Relaxed structures from a DFT study of interstitial H in amorphous InGaZnO4 of low density (4.75 g/cm³)

They can include metastable forms and reference structures, such as a clean host or a free molecule. Learned potentials proposed many of the starting structures, and made any amorphous part.

A periodic cell (Ga24HIn24O96Zn24, charge +1), relaxed in HSE06:
169
Lattice="13.9141 0 0 0 13.9141 0 0 0 13.9141" pbc="T T T"
In 11.178 0.377 0.008
O 12.056 2.207 0.033
Zn 7.718 13.758 0.051
O 11.022 8.839 0.207
O 6.277 9.021 0.164
Zn 4.762 1.434 0.335
O 3.611 5.873 0.264
Zn 2.258 9.848 0.306
O 6.776 1.552 0.487
In 7.299 7.189 0.517
O 6.608 12.291 0.531
O 4.039 13.574 0.591
In 11.077 10.941 0.657
In 13.246 8.456 0.75
O 0.323 5.588 0.906
O 1.402 8.256 0.909
O 8.986 10.909 0.991
O 13.076 10.522 1.145
Zn 9.382 4.823 1.293
O 11.324 4.342 1.433
Zn 2.124 6.47 1.41
O 4.821 3.192 1.529
Ga 5.195 12.625 1.634
O 8.979 6.65 1.682
Zn 10.379 7.94 1.932
Zn 5.446 9.046 1.899
O 11.587 0.405 2.05
Zn 6.642 2.677 2.068
Zn 12.759 5.543 2.134
O 2.143 10.919 2.116
O 12.259 7.481 2.33
In 11.688 2.459 2.357
O 6.284 7.298 2.412
O 8.011 4.144 2.49
O 5.026 10.96 2.676
Ga 9.134 10.9 2.817
In 0.229 11.104 2.781
O 10.82 11.718 2.765
Zn 4.061 4.076 3.035
O 3.911 8.534 2.965
O 2.863 5.673 3.086
Zn 7.606 6.04 3.171
O 9.596 9.185 3.21
Ga 3.322 10.222 3.339
O 5.64 13.423 3.272
O 13.391 2.469 3.506
Ga 11.651 13.155 3.47
O 10.127 2.568 3.844
O 6.994 2.028 3.88
O 13.476 12.735 3.933
Ga 8.406 3.225 4.049
O 12.553 5.292 4.032
In 4.744 6.929 3.976
O 7.932 11.525 4.025
Ga 6.128 11.803 4.012
O 5.625 5.058 4.172
Zn 12.66 7.235 4.346
O 13.757 10.019 4.486
O 3.901 2.821 4.562
O 0.769 7.303 4.605
In 5.304 1.227 4.742
Ga 1.867 5.834 4.664
O 8.528 6.675 4.705
Ga 13.274 3.858 4.821
O 11.627 0.197 5.036
In 13.597 0.936 4.962
O 2.617 10.116 5.012
In 9.524 8.376 5.078
O 1.102 4.284 5.24
Ga 1.153 8.97 5.226
O 8.302 4.089 5.64
O 11.47 8.059 5.604
O 5.516 11.051 5.564
O 3.413 6.146 5.658
Zn 13.526 11.562 5.703
In 10.664 1.908 5.752
Zn 2.234 2.805 5.825
O 5.824 7.45 5.844
O 4.295 13.69 5.762
O 1.439 1.087 5.871
In 4.703 4.335 5.947
Zn 8.371 11.462 5.993
O 12.543 2.676 6.05
In 7.427 6.037 6.276
O 8.223 9.486 6.285
In 6.075 9.336 6.696
Ga 5.334 12.544 6.749
O 5.744 2.029 6.796
O 1.282 12.22 6.803
O 9.825 12.331 6.828
Zn 2.628 13.822 6.841
O 9.077 1.493 6.904
O 7.112 12.804 6.864
In 7.54 2.942 7.148
Zn 4.032 7.203 7.137
O 1.228 9.008 7.054
Zn 12.01 9.028 7.11
In 2.746 10.554 7.246
O 12.554 10.918 7.17
O 3.358 3.47 7.289
O 6.152 4.802 7.41
O 4.153 9.091 7.439
H 0.891 12.141 7.689
O 8.591 6.775 7.892
O 4.023 12.062 7.937
In 8.687 13.661 7.977
Ga 4.399 2.236 8.134
Zn 8.573 8.747 8.225
In 11.004 11.55 8.337
O 10.349 9.418 8.435
O 3.44 0.744 8.526
O 8.614 3.711 8.715
O 6.825 9.497 8.679
Ga 0.655 9.089 8.8
O 4.151 6.61 8.928
O 12.86 8.501 8.862
Ga 8.644 5.5 9.195
O 1.5 10.728 9.159
O 9.911 12.859 9.548
O 7.768 0.744 9.579
O 5.227 2.989 9.633
In 5.29 5.128 9.659
O 6.087 12.218 9.743
In 4.186 13.213 9.777
Zn 3.638 8.112 9.929
Ga 11.491 9.139 9.914
O 1.602 8.114 10.031
Ga 5.889 10.395 9.957
Zn 8.164 2.525 10.077
O 4.08 9.991 10.239
O 7.158 5.709 10.287
O 11.633 10.894 10.353
O 9.777 5.272 10.641
Ga 2.41 10.71 10.774
Ga 7.053 13.428 10.757
O 5.461 0.413 11.2
O 10.969 7.944 11.168
Ga 5.5 2.263 11.329
Zn 11.322 6.085 11.293
O 2.992 12.413 11.269
In 10.102 11.95 11.389
O 4.52 5.109 11.632
O 7.266 2.954 11.697
O 6.314 10.123 11.733
Ga 1.071 8.14 11.789
O 3.96 7.981 11.996
In 8.163 5.295 12.063
O 1.567 6.308 12.116
O 8.089 12.678 12.066
O 1.573 9.865 12.215
O 9.306 10.185 12.223
Ga 3.392 6.294 12.41
O 12.386 4.998 12.472
Ga 9.957 8.525 12.6
O 13.4 7.673 12.689
Ga 4.942 9.353 12.678
O 4.445 2.575 12.752
O 8.658 7.266 12.819
Zn 3.685 12.438 13.028
Ga 0.024 5.887 13.072
O 11.234 12.433 13.123
Zn 8.226 2.454 13.341
O 9.517 4.032 13.343
In 7.581 10.814 13.28
Ga 11.388 3.827 13.508
O 9.269 0.889 13.646
O 3.951 10.588 13.63
In 4.969 4.375 13.665
O 6.845 5.287 13.696

A periodic cell (Ga24HIn24O96Zn24, charge +1), relaxed in r2SCAN:
169
Lattice="13.9141 0 0 0 13.9141 0 0 0 13.9141" pbc="T T T"
Zn 7.716 13.766 0.01
O 12.019 2.224 0.053
O 6.26 9.023 0.109
O 11.041 8.801 0.238
O 3.633 5.88 0.271
Zn 2.274 9.863 0.311
Zn 4.783 1.422 0.364
O 6.801 1.556 0.515
In 7.295 7.214 0.529
O 6.629 12.303 0.546
O 4.046 13.576 0.605
In 11.081 10.922 0.663
In 13.265 8.455 0.773
O 0.337 5.61 0.925
O 1.427 8.259 0.892
O 8.972 10.824 1
O 13.084 10.522 1.16
Zn 9.348 4.859 1.28
O 11.297 4.405 1.419
Zn 2.163 6.514 1.409
O 4.84 3.174 1.56
Ga 5.195 12.605 1.637
O 8.97 6.676 1.713
Zn 5.391 9.045 1.803
O 11.153 0.497 2.044
Zn 10.395 7.928 1.975
Zn 6.661 2.676 2.099
Zn 12.776 5.538 2.136
O 2.135 10.93 2.108
In 11.618 2.506 2.335
O 6.277 7.337 2.424
O 12.268 7.474 2.373
O 8.001 4.168 2.503
O 5.016 10.923 2.673
O 10.808 11.686 2.748
O 3.832 8.465 2.768
Ga 9.121 10.868 2.823
In 0.212 11.219 2.797
Zn 4.072 4.079 3.04
O 2.867 5.662 3.075
Zn 7.574 6.061 3.181
O 9.62 9.173 3.259
Ga 3.285 10.142 3.288
O 5.627 13.408 3.281
O 13.344 2.408 3.445
Ga 11.576 13.203 3.354
O 13.443 13.05 3.47
O 7.025 2.037 3.907
O 10.13 2.643 3.89
In 4.699 6.963 3.939
O 12.541 5.224 4.024
O 7.917 11.533 4.018
Ga 6.092 11.771 4.011
Ga 8.405 3.277 4.081
O 5.635 5.098 4.186
Zn 12.635 7.162 4.366
O 13.871 10.167 4.547
O 3.923 2.82 4.561
Ga 1.836 5.812 4.634
O 0.725 7.277 4.597
In 5.327 1.214 4.748
O 8.495 6.697 4.714
In 13.61 0.806 4.845
Ga 13.283 3.77 4.779
O 2.808 9.809 5.007
O 11.521 0.036 5.065
In 9.535 8.369 5.132
O 1.101 4.244 5.196
Ga 1.182 8.942 5.186
O 3.369 6.147 5.65
O 11.482 7.981 5.645
O 5.55 11.054 5.606
In 10.689 1.88 5.739
O 8.292 4.13 5.675
O 1.431 1.092 5.797
Zn 2.237 2.782 5.803
O 4.354 13.68 5.814
In 4.678 4.355 5.947
O 5.754 7.478 5.852
O 12.594 2.563 6.016
Zn 8.295 11.425 5.965
Zn 13.902 11.377 6.143
H 10.506 12.827 6.068
In 7.376 6.063 6.277
O 8.221 9.507 6.325
O 1.609 12.179 6.513
O 9.884 12.389 6.696
O 5.78 1.979 6.822
In 5.992 9.333 6.758
Ga 5.374 12.542 6.805
Zn 2.588 13.804 6.763
O 9.086 1.48 6.909
O 7.184 12.765 6.901
O 1.069 9.131 7.021
Zn 3.959 7.197 7.128
Zn 12.047 8.951 7.131
O 12.383 10.88 7.057
In 7.538 2.962 7.172
O 3.351 3.44 7.28
In 2.742 10.616 7.266
O 6.129 4.802 7.433
O 4.066 9.058 7.597
O 8.581 6.81 7.879
In 8.618 13.725 8.039
Ga 4.396 2.195 8.117
O 4.222 11.916 8.066
Zn 8.553 8.764 8.254
In 11.021 11.496 8.388
O 3.443 0.691 8.475
O 10.334 9.414 8.478
O 8.629 3.738 8.727
O 6.809 9.511 8.693
Ga 0.689 9.082 8.829
O 4.117 6.593 8.915
O 12.867 8.533 8.898
Ga 8.646 5.541 9.192
O 1.544 10.699 9.199
O 9.781 12.725 9.468
O 5.214 2.963 9.624
In 5.28 5.119 9.637
O 7.814 0.812 9.684
O 6.175 12.281 9.76
In 4.209 13.216 9.785
Zn 3.662 8.156 9.869
O 1.626 8.064 10.024
Ga 11.494 9.137 9.961
Ga 5.908 10.466 9.956
Zn 8.128 2.624 10.127
O 7.146 5.749 10.267
O 4.129 10.005 10.395
O 11.635 10.911 10.395
O 9.769 5.288 10.645
Ga 2.419 10.731 10.814
Ga 7.067 13.477 10.833
O 10.971 7.933 11.192
O 5.457 0.433 11.255
Ga 5.451 2.294 11.347
Zn 11.314 6.08 11.324
O 2.998 12.441 11.289
In 10.058 11.932 11.412
O 4.549 5.073 11.636
O 7.199 3.045 11.725
O 6.37 10.12 11.709
Ga 1.111 8.121 11.796
O 3.949 7.953 11.964
In 8.127 5.308 12.059
O 1.581 6.28 12.123
O 8.093 12.636 12.088
O 1.582 9.858 12.234
O 9.323 10.157 12.247
Ga 3.412 6.269 12.4
O 12.39 5.002 12.476
Ga 9.969 8.502 12.639
Ga 4.908 9.386 12.561
O 13.415 7.679 12.684
O 4.415 2.565 12.796
O 8.658 7.257 12.829
Zn 3.708 12.46 13.033
Ga 0.031 5.895 13.085
O 11.201 12.44 13.133
O 9.495 4.051 13.341
In 7.568 10.77 13.31
O 9.204 0.907 13.36
Zn 8.184 2.511 13.352
Ga 11.368 3.852 13.507
O 3.971 10.6 13.614
In 4.986 4.369 13.695
O 6.861 5.283 13.745
In 11.076 0.412 13.882

A periodic cell (Ga24HIn24O96Zn24, charge +1), relaxed in HSE06:
169
Lattice="13.9141 0 0 0 13.9141 0 0 0 13.9141" pbc="T T T"
O 12.026 2.214 0.02
Zn 7.716 13.767 0.026
O 6.272 9.018 0.121
O 11.032 8.828 0.23
O 3.604 5.85 0.262
Zn 2.258 9.846 0.316
Zn 4.775 1.434 0.364
O 6.8 1.559 0.516
In 7.293 7.204 0.52
O 6.627 12.297 0.544
O 4.054 13.574 0.605
In 11.087 10.935 0.661
In 13.259 8.462 0.782
O 0.321 5.574 0.913
O 1.407 8.243 0.907
O 8.981 10.853 0.989
O 13.077 10.518 1.182
Zn 9.356 4.853 1.274
O 11.299 4.372 1.411
Zn 2.133 6.475 1.406
O 4.837 3.19 1.552
Ga 5.204 12.615 1.642
O 8.974 6.674 1.692
Zn 5.431 9.051 1.834
O 11.188 0.501 2.022
Zn 10.387 7.946 1.961
Zn 6.655 2.685 2.097
Zn 12.759 5.536 2.133
O 2.129 10.916 2.114
In 11.627 2.497 2.331
O 6.291 7.323 2.416
O 12.261 7.47 2.358
O 8.013 4.164 2.505
O 5.022 10.937 2.682
O 10.808 11.707 2.735
O 3.874 8.476 2.804
Ga 9.126 10.887 2.811
In 0.221 11.224 2.802
Zn 4.06 4.08 3.044
O 2.85 5.664 3.087
Zn 7.604 6.069 3.174
O 9.609 9.189 3.249
Ga 3.294 10.146 3.29
Ga 11.595 13.211 3.339
O 5.634 13.415 3.283
O 13.34 2.42 3.447
O 13.459 13.059 3.454
O 7.02 2.036 3.906
O 10.133 2.62 3.885
In 4.712 6.96 3.947
O 12.541 5.228 4.025
O 7.927 11.545 4.012
Ga 6.103 11.787 4.012
Ga 8.412 3.261 4.071
O 5.609 5.098 4.186
Zn 12.631 7.161 4.373
O 13.877 10.186 4.549
O 3.93 2.82 4.571
O 0.724 7.29 4.625
Ga 1.837 5.827 4.651
O 8.496 6.706 4.723
In 13.622 0.818 4.825
In 5.331 1.229 4.762
Ga 13.283 3.782 4.785
O 11.548 0.047 5.047
O 2.79 9.841 4.997
In 9.523 8.382 5.112
O 1.096 4.258 5.206
Ga 1.184 8.96 5.192
O 11.46 8 5.635
O 5.599 11.072 5.616
In 10.703 1.873 5.729
O 8.288 4.128 5.655
O 3.375 6.157 5.655
O 1.43 1.09 5.783
Zn 2.229 2.788 5.809
O 5.771 7.486 5.847
O 4.381 13.687 5.818
In 4.671 4.367 5.947
O 12.591 2.57 6.009
Zn 8.293 11.437 5.968
H 10.521 12.819 6.076
Zn 13.903 11.368 6.164
In 7.379 6.065 6.275
O 8.23 9.51 6.32
O 1.605 12.175 6.553
O 9.902 12.39 6.702
O 5.796 1.982 6.834
In 5.999 9.338 6.751
Ga 5.393 12.55 6.817
Zn 2.595 13.8 6.758
O 9.112 1.489 6.91
O 7.202 12.77 6.941
O 1.078 9.136 7.027
In 7.547 2.968 7.15
Zn 3.967 7.211 7.136
Zn 12.018 8.95 7.141
O 12.384 10.877 7.085
O 3.361 3.44 7.273
In 2.742 10.623 7.292
O 6.13 4.807 7.407
O 4.076 9.08 7.549
O 8.564 6.799 7.886
In 8.656 13.734 8.036
Ga 4.404 2.203 8.117
O 4.216 11.94 8.059
Zn 8.547 8.758 8.25
In 11.034 11.494 8.407
O 3.457 0.7 8.481
O 10.328 9.42 8.493
O 8.609 3.728 8.718
O 6.802 9.518 8.686
Ga 0.681 9.071 8.827
O 4.131 6.6 8.92
O 12.859 8.528 8.901
Ga 8.625 5.524 9.188
O 1.539 10.68 9.212
O 9.82 12.742 9.471
O 5.201 2.982 9.626
O 7.831 0.785 9.678
In 5.268 5.123 9.651
O 6.139 12.261 9.789
In 4.196 13.218 9.787
Zn 3.638 8.125 9.913
O 1.599 8.05 10.032
Ga 11.49 9.132 9.965
Ga 5.892 10.445 9.964
Zn 8.146 2.597 10.119
O 7.135 5.729 10.272
O 4.115 9.983 10.38
O 11.626 10.901 10.406
O 9.752 5.283 10.635
Ga 2.418 10.721 10.82
Ga 7.059 13.464 10.819
O 5.462 0.444 11.223
O 10.976 7.929 11.2
Ga 5.458 2.296 11.337
Zn 11.307 6.067 11.291
O 2.999 12.43 11.287
In 10.057 11.929 11.413
O 4.522 5.076 11.633
O 7.209 3.03 11.709
O 6.353 10.111 11.72
Ga 1.084 8.118 11.8
O 3.949 7.943 11.99
In 8.128 5.313 12.055
O 1.56 6.28 12.123
O 8.093 12.635 12.074
O 1.571 9.846 12.232
O 9.307 10.156 12.233
Ga 3.386 6.261 12.405
O 12.38 4.996 12.464
Ga 9.963 8.507 12.633
Ga 4.913 9.368 12.591
O 13.408 7.674 12.709
O 4.429 2.571 12.786
O 8.658 7.256 12.829
Zn 3.688 12.442 13.046
Ga 0.015 5.885 13.083
O 11.201 12.443 13.13
Zn 8.187 2.495 13.333
O 9.496 4.049 13.335
In 7.568 10.778 13.3
O 9.214 0.897 13.382
Ga 11.367 3.839 13.494
O 3.955 10.582 13.613
In 4.974 4.372 13.684
O 6.842 5.294 13.714
In 11.089 0.414 13.866

A periodic cell (Ga24HIn24O96Zn24, charge -1), relaxed in r2SCAN:
169
Lattice="13.9141 0 0 0 13.9141 0 0 0 13.9141" pbc="T T T"
O 12.06 2.23 0.012
O 6.263 9.015 0.122
Zn 7.675 13.758 0.123
O 11.01 8.825 0.248
Zn 4.749 1.405 0.266
O 3.607 5.864 0.273
Zn 2.27 9.865 0.31
O 6.716 1.555 0.439
In 7.297 7.187 0.523
O 6.566 12.28 0.557
O 4 13.566 0.594
In 11.076 10.944 0.684
In 13.248 8.456 0.784
O 0.305 5.635 0.936
O 1.417 8.264 0.896
O 8.964 10.884 1.013
O 13.083 10.52 1.173
Zn 9.317 4.799 1.289
O 11.279 4.361 1.42
Zn 2.147 6.51 1.416
O 4.796 3.171 1.522
Ga 5.132 12.583 1.644
O 8.963 6.634 1.719
Zn 5.408 9.022 1.828
O 11.354 0.438 2.011
Zn 6.641 2.657 2.028
Zn 10.366 7.913 1.962
Zn 12.728 5.521 2.136
O 2.142 10.908 2.116
In 11.576 2.467 2.348
O 6.281 7.314 2.432
O 12.243 7.473 2.367
O 7.971 4.134 2.529
O 5.002 10.893 2.674
O 3.836 8.437 2.781
Ga 9.117 10.872 2.839
In 0.226 11.177 2.824
O 10.816 11.668 2.778
Zn 4.063 4.067 3.024
O 2.842 5.651 3.075
Zn 7.565 6.02 3.188
O 9.576 9.154 3.242
Ga 3.289 10.112 3.3
O 5.583 13.374 3.282
O 13.332 2.465 3.436
Ga 11.633 13.167 3.378
O 13.505 12.997 3.514
O 6.967 1.983 3.838
O 10.071 2.598 3.898
O 12.488 5.254 4.029
In 4.693 6.933 3.958
O 7.893 11.489 4.033
Ga 6.081 11.752 4.022
Ga 8.334 3.214 4.116
O 5.611 5.063 4.178
Zn 12.609 7.182 4.366
O 3.879 2.81 4.542
Ga 1.827 5.81 4.642
O 0.705 7.272 4.596
O 13.824 10.139 4.577
In 5.294 1.203 4.743
O 8.505 6.633 4.725
In 13.614 0.85 4.819
Ga 13.224 3.802 4.791
O 11.622 0.118 5.001
O 2.766 9.802 5.004
In 9.484 8.35 5.121
O 1.052 4.265 5.204
Ga 1.149 8.93 5.215
O 3.367 6.127 5.649
O 11.443 7.999 5.639
O 5.453 11.02 5.578
O 8.136 4.041 5.718
O 1.406 1.113 5.817
In 10.664 1.816 5.751
Zn 2.204 2.807 5.786
O 5.755 7.455 5.848
O 4.277 13.691 5.793
O 12.538 2.615 6.026
In 4.706 4.286 5.958
Zn 8.338 11.443 5.991
Zn 13.84 11.398 6.152
In 7.366 6.013 6.29
O 8.17 9.477 6.311
O 1.58 12.162 6.509
In 5.983 9.327 6.744
O 5.69 2.093 6.778
O 9.773 12.346 6.819
Ga 5.306 12.533 6.76
O 7.082 12.838 6.77
Zn 2.54 13.798 6.776
O 9.055 1.488 6.912
O 1.102 9.069 7.05
Zn 3.961 7.171 7.136
Zn 11.991 8.948 7.152
O 12.443 10.835 7.204
In 7.504 2.899 7.345
O 3.287 3.466 7.275
In 2.722 10.601 7.269
O 6.083 4.834 7.484
O 4.061 9.048 7.575
O 8.569 6.764 7.88
In 8.596 13.665 7.98
Ga 4.322 2.221 8.125
O 4.196 11.919 8.065
Zn 8.527 8.718 8.242
In 10.895 11.511 8.34
O 3.418 0.686 8.477
O 10.308 9.365 8.469
O 6.79 9.48 8.698
Ga 0.645 9.09 8.836
O 8.579 3.694 8.855
O 4.071 6.592 8.934
O 12.847 8.475 8.916
Ga 8.605 5.501 9.215
O 1.523 10.701 9.199
O 7.733 0.876 9.539
O 5.136 2.991 9.611
In 5.281 5.131 9.636
O 9.713 12.751 9.559
O 6.213 12.264 9.749
In 4.262 13.234 9.774
Zn 3.643 8.162 9.869
Ga 11.477 9.148 9.948
O 1.605 8.092 10.041
Ga 5.911 10.461 9.956
Zn 8.837 2.401 10.296
O 7.117 5.821 10.287
O 4.125 10.003 10.368
O 11.606 10.915 10.357
O 9.753 5.335 10.654
Ga 2.424 10.736 10.799
Ga 7.145 13.515 10.755
O 5.507 0.431 11.216
H 10.081 2.021 11.183
O 10.973 7.971 11.219
Ga 5.593 2.295 11.277
Zn 11.282 6.11 11.346
O 3.022 12.444 11.264
In 10.068 11.947 11.42
O 7.3 3.038 11.649
O 4.533 5.122 11.634
O 6.351 10.145 11.725
Ga 1.101 8.146 11.811
In 8.1 5.234 12.044
O 3.905 7.99 11.998
O 1.558 6.297 12.135
O 8.107 12.75 12.132
O 1.575 9.889 12.237
O 9.293 10.18 12.256
Ga 3.393 6.291 12.414
O 12.365 5.028 12.493
Ga 9.934 8.515 12.642
Ga 4.919 9.381 12.598
O 4.464 2.563 12.691
O 13.405 7.704 12.697
O 8.655 7.238 12.832
Zn 3.717 12.452 13.009
Ga 0.004 5.912 13.093
O 11.228 12.437 13.13
Zn 8.229 2.404 13.23
In 7.561 10.816 13.31
O 9.477 4.046 13.358
Ga 11.337 3.826 13.48
O 3.968 10.605 13.627
In 4.966 4.348 13.653
O 6.834 5.274 13.738
In 11.131 0.422 13.847
O 9.203 0.934 13.896

A periodic cell (Ga24HIn24O96Zn24, charge -1), relaxed in HSE06:
169
Lattice="13.9141 0 0 0 13.9141 0 0 0 13.9141" pbc="T T T"
O 6.268 9.004 0.132
Zn 7.679 13.755 0.12
O 11.003 8.843 0.241
Zn 4.758 1.418 0.273
O 3.576 5.832 0.261
Zn 2.251 9.845 0.317
O 6.732 1.554 0.455
In 7.295 7.176 0.516
O 6.576 12.271 0.56
O 4.019 13.565 0.596
In 11.078 10.949 0.677
In 13.241 8.459 0.794
O 0.291 5.595 0.921
O 1.397 8.245 0.914
O 8.968 10.884 1.002
O 13.072 10.51 1.195
Zn 9.332 4.803 1.285
O 11.284 4.325 1.408
Zn 2.115 6.468 1.411
O 4.8 3.188 1.519
O 8.969 6.638 1.703
Ga 5.152 12.595 1.651
Zn 5.445 9.027 1.858
O 11.345 0.46 1.988
Zn 6.638 2.67 2.037
Zn 10.36 7.934 1.955
Zn 12.715 5.513 2.131
O 2.135 10.894 2.121
In 11.582 2.465 2.353
O 6.294 7.301 2.425
O 12.237 7.463 2.355
O 7.99 4.135 2.533
O 5.01 10.908 2.684
O 3.877 8.449 2.818
Ga 9.121 10.888 2.827
In 0.231 11.189 2.823
O 10.811 11.695 2.753
Zn 4.052 4.069 3.03
O 2.825 5.654 3.087
Zn 7.596 6.032 3.183
O 9.58 9.174 3.244
Ga 3.297 10.119 3.301
Ga 11.645 13.185 3.343
O 5.594 13.382 3.287
O 13.329 2.474 3.437
O 13.516 13.025 3.451
O 6.966 1.99 3.847
O 10.079 2.582 3.904
O 12.491 5.25 4.029
In 4.707 6.933 3.969
O 7.905 11.504 4.027
Ga 6.094 11.766 4.025
Ga 8.346 3.207 4.111
O 5.585 5.065 4.184
Zn 12.602 7.175 4.373
O 3.887 2.812 4.552
O 0.703 7.287 4.625
O 13.834 10.17 4.577
Ga 1.827 5.827 4.658
O 8.498 6.651 4.737
In 13.635 0.852 4.783
In 5.298 1.221 4.759
Ga 13.228 3.807 4.801
O 11.653 0.127 4.971
O 2.75 9.834 4.994
In 9.475 8.364 5.111
O 1.05 4.278 5.212
Ga 1.15 8.953 5.217
O 11.423 8.009 5.631
O 5.496 11.04 5.589
In 10.686 1.801 5.746
O 8.138 4.051 5.701
O 3.37 6.14 5.654
O 1.409 1.107 5.791
Zn 2.197 2.811 5.792
O 5.769 7.468 5.843
O 4.306 13.701 5.801
O 12.539 2.618 6.022
In 4.695 4.302 5.961
Zn 8.342 11.46 6
Zn 13.845 11.38 6.191
In 7.364 6.019 6.291
O 8.178 9.482 6.309
O 1.576 12.161 6.549
In 5.992 9.335 6.737
O 5.709 2.095 6.791
O 9.788 12.34 6.843
Ga 5.324 12.543 6.775
O 7.099 12.838 6.822
Zn 2.548 13.798 6.77
O 9.082 1.489 6.908
Zn 3.965 7.191 7.141
O 1.103 9.088 7.052
Zn 11.962 8.937 7.165
O 12.437 10.82 7.228
In 7.523 2.901 7.309
O 3.297 3.46 7.27
In 2.723 10.612 7.296
O 6.076 4.844 7.463
O 4.07 9.073 7.528
O 8.547 6.758 7.887
In 8.636 13.672 7.99
Ga 4.335 2.227 8.128
O 4.186 11.946 8.061
Zn 8.519 8.715 8.245
In 10.908 11.507 8.359
O 3.431 0.696 8.485
O 10.299 9.366 8.487
O 6.781 9.491 8.692
O 8.568 3.689 8.83
Ga 0.635 9.081 8.833
O 4.079 6.601 8.936
O 12.84 8.463 8.921
Ga 8.58 5.487 9.207
O 1.515 10.683 9.213
O 7.762 0.844 9.548
O 5.126 3.009 9.615
In 5.264 5.134 9.64
O 9.769 12.767 9.569
O 6.171 12.247 9.782
In 4.244 13.236 9.783
Zn 3.616 8.133 9.915
O 1.577 8.079 10.048
Ga 11.473 9.136 9.954
Ga 5.891 10.441 9.965
Zn 8.845 2.399 10.28
O 7.101 5.796 10.288
O 4.105 9.983 10.353
O 11.602 10.896 10.373
O 9.727 5.334 10.643
Ga 7.13 13.5 10.749
Ga 2.419 10.726 10.807
O 5.507 0.444 11.189
H 10.117 2.067 11.176
O 10.977 7.959 11.227
Ga 5.601 2.302 11.268
Zn 11.274 6.09 11.311
O 3.019 12.432 11.269
In 10.07 11.938 11.42
O 7.306 3.031 11.643
O 4.502 5.119 11.627
O 6.333 10.125 11.735
Ga 1.069 8.14 11.813
In 8.095 5.234 12.039
O 3.907 7.974 12.019
O 1.535 6.296 12.132
O 8.097 12.725 12.114
O 1.563 9.873 12.237
O 9.283 10.173 12.245
Ga 3.364 6.279 12.414
O 12.355 5.017 12.477
Ga 9.93 8.514 12.638
Ga 4.921 9.359 12.628
O 4.485 2.567 12.691
O 13.396 7.696 12.723
O 8.651 7.236 12.833
Zn 3.696 12.432 13.028
Ga 13.9 5.898 13.088
O 11.221 12.438 13.13
Zn 8.234 2.405 13.227
In 7.562 10.818 13.296
O 9.478 4.051 13.356
Ga 11.336 3.805 13.459
In 4.954 4.352 13.643
O 3.95 10.583 13.625
O 6.812 5.287 13.711
In 11.136 0.426 13.826
O 9.212 0.911 13.838
O 12.071 2.216 13.882
